Relaxed crystal structures

LaMgSi2 (I41/amd), relaxed in r2SCAN:
{"group": "I4_1/amd", "origin": 1, "cell": {"a": 4.333, "c": 36.906}, "sites": [["La", "8e", 0, 0, 0.3288], ["Mg", "4a", 0, 0, 0], ["Mg", "4b", 0, 0, 0.5], ["Si", "8e", 0, 0, 0.2046], ["Si", "8e", 0, 0, 0.1398]]}

LaMgSi2 (Cmmm), relaxed in r2SCAN:
{"group": "Cmmm", "cell": {"a": 4.316, "b": 18.453, "c": 4.352}, "sites": [["La", "4j", 0, 0.3466, 0.5], ["Mg", "2b", 0.5, 0, 0], ["Mg", "2d", 0, 0, 0.5], ["Si", "4i", 0, 0.0958, 0], ["Si", "4i", 0, 0.2218, 0]]}

La2Mg2BeSi3 (Amm2), relaxed in r2SCAN:
{"group": "Amm2", "cell": {"a": 4.34, "b": 4.182, "c": 18.655}, "sites": [["La", "2b", 0.5, 0, 0.3466], ["La", "2b", 0.5, 0, 0.6489], ["Mg", "2a", 0, 0, 0.4969], ["Mg", "2b", 0.5, 0, -0.0029], ["Si", "2a", 0, 0, 0.0949], ["Si", "2a", 0, 0, 0.8972], ["Si", "2a", 0, 0, 0.2213], ["Be", "2a", 0, 0, 0.7777]]}

La5Mg2Be4Si6 (Pmmm), relaxed in r2SCAN:
{"group": "Pmmm", "cell": {"a": 4.085, "b": 4.396, "c": 19.696}, "sites": [["La", "2t", 0.5, 0.5, 0.144], ["La", "2r", 0, 0.5, 0.3234], ["La", "1h", 0.5, 0.5, 0.5], ["Mg", "1b", 0.5, 0, 0], ["Mg", "1e", 0, 0.5, 0], ["Si", "2q", 0, 0, 0.0957], ["Be", "2q", 0, 0, 0.209], ["Si", "2s", 0.5, 0, 0.2664], ["Be", "2s", 0.5, 0, 0.3836], ["Si", "2q", 0, 0, 0.4388]]}

La4Mg2Be3Si5 (Amm2), relaxed in r2SCAN:
{"group": "Amm2", "cell": {"a": 4.383, "b": 4.099, "c": 32.521}, "sites": [["La", "2b", 0.5, 0, 0.5879], ["La", "2b", 0.5, 0, 0.1989], ["La", "2b", 0.5, 0, 0.8046], ["La", "2b", 0.5, 0, 0.4139], ["Mg", "2a", 0, 0, 0.5006], ["Mg", "2b", 0.5, 0, 0.0009], ["Si", "2a", 0, 0, 0.0571], ["Si", "2a", 0, 0, 0.1298], ["Si", "2a", 0, 0, 0.7333], ["Si", "2a", 0, 0, 0.34], ["Si", "2a", 0, 0, 0.9437], ["Be", "2a", 0, 0, 0.6625], ["Be", "2a", 0, 0, 0.2691], ["Be", "2a", 0, 0, 0.8747]]}

La3Mg2Be2Si4 (Pmmm), relaxed in r2SCAN:
{"group": "Pmmm", "cell": {"a": 4.136, "b": 4.371, "c": 12.752}, "sites": [["La", "2t", 0.5, 0.5, 0.2209], ["La", "1g", 0, 0.5, 0.5], ["Mg", "1b", 0.5, 0, 0], ["Mg", "1e", 0, 0.5, 0], ["Si", "2q", 0, 0, 0.1473], ["Be", "2q", 0, 0, 0.3222], ["Si", "2s", 0.5, 0, 0.4054]]}

La2MgBe2Si4 (Cmmm), relaxed in PBEsol:
{"group": "Cmmm", "cell": {"a": 3.969, "b": 20.44, "c": 4.492}, "sites": [["La", "4j", 0, 0.1672, 0.5], ["Mg", "2d", 0, 0, 0.5], ["Si", "4i", 0, 0.0615, 0], ["Be", "4i", 0, 0.3924, 0], ["Si", "4i", 0, 0.2834, 0]]}

LaMgSiB3 (P4/mmm), relaxed in r2SCAN:
{"group": "P4/mmm", "cell": {"a": 4.213, "c": 10}, "sites": [["La", "2g", 0, 0, 0.3027], ["Mg", "2f", 0, 0.5, 0], ["Si", "2h", 0.5, 0.5, 0.1741], ["B", "2h", 0.5, 0.5, 0.3738], ["B", "4o", 0.2012, 0.5, 0.5]]}

La3Mg2Si4B6 (Amm2), relaxed in r2SCAN:
{"group": "Amm2", "cell": {"a": 4.252, "b": 4.232, "c": 26.814}, "sites": [["La", "2b", 0.5, 0, 0.612], ["La", "2b", 0.5, 0, 0.7579], ["La", "2b", 0.5, 0, 0.393], ["Mg", "2a", 0, 0, 0.5009], ["Mg", "2b", 0.5, 0, 0.0009], ["Si", "2a", 0, 0, 0.0648], ["Si", "2a", 0, 0, 0.3076], ["Si", "2a", 0, 0, 0.8468], ["Si", "2a", 0, 0, 0.9334], ["B", "2a", 0, 0, 0.139], ["B", "2a", 0, 0, 0.2328], ["B", "4c", 0.2993, 0, 0.1856], ["B", "4d", 0, 0.2987, 0.1861]]}

LaMgSiB3 (I4/mmm), relaxed in r2SCAN:
{"group": "I4/mmm", "cell": {"a": 4.238, "c": 19.648}, "sites": [["La", "4e", 0, 0, 0.4049], ["Mg", "4d", 0, 0.5, 0.25], ["Si", "4e", 0, 0, 0.1668], ["B", "4e", 0, 0, 0.0643], ["B", "8i", 0.2992, 0, 0]]}

LaMgSiB3 (P4/mmm), relaxed in r2SCAN:
{"group": "P4/mmm", "cell": {"a": 4.212, "c": 20.029}, "sites": [["La", "1a", 0, 0, 0], ["La", "2g", 0, 0, 0.2972], ["La", "1b", 0, 0, 0.5], ["Mg", "4i", 0, 0.5, 0.1476], ["Si", "2h", 0.5, 0.5, 0.0578], ["Si", "2h", 0.5, 0.5, 0.2339], ["B", "2h", 0.5, 0.5, 0.3336], ["B", "2h", 0.5, 0.5, 0.4585], ["B", "8t", 0.201, 0.5, 0.3964]]}

LaMgSiB3 (P4/mmm), relaxed in r2SCAN:
{"group": "P4/mmm", "cell": {"a": 4.212, "c": 30.033}, "sites": [["La", "2g", 0, 0, 0.0973], ["La", "2g", 0, 0, 0.2954], ["La", "2g", 0, 0, 0.4304], ["Mg", "2f", 0, 0.5, 0], ["Mg", "4i", 0, 0.5, 0.1959], ["Si", "2h", 0.5, 0.5, 0.0592], ["Si", "2h", 0.5, 0.5, 0.1362], ["Si", "2h", 0.5, 0.5, 0.2535], ["B", "2h", 0.5, 0.5, 0.3199], ["B", "2h", 0.5, 0.5, 0.4032], ["B", "2h", 0.5, 0.5, 0.4586], ["B", "8t", 0.2009, 0.5, 0.3618], ["B", "4o", 0.2008, 0.5, 0.5]]}
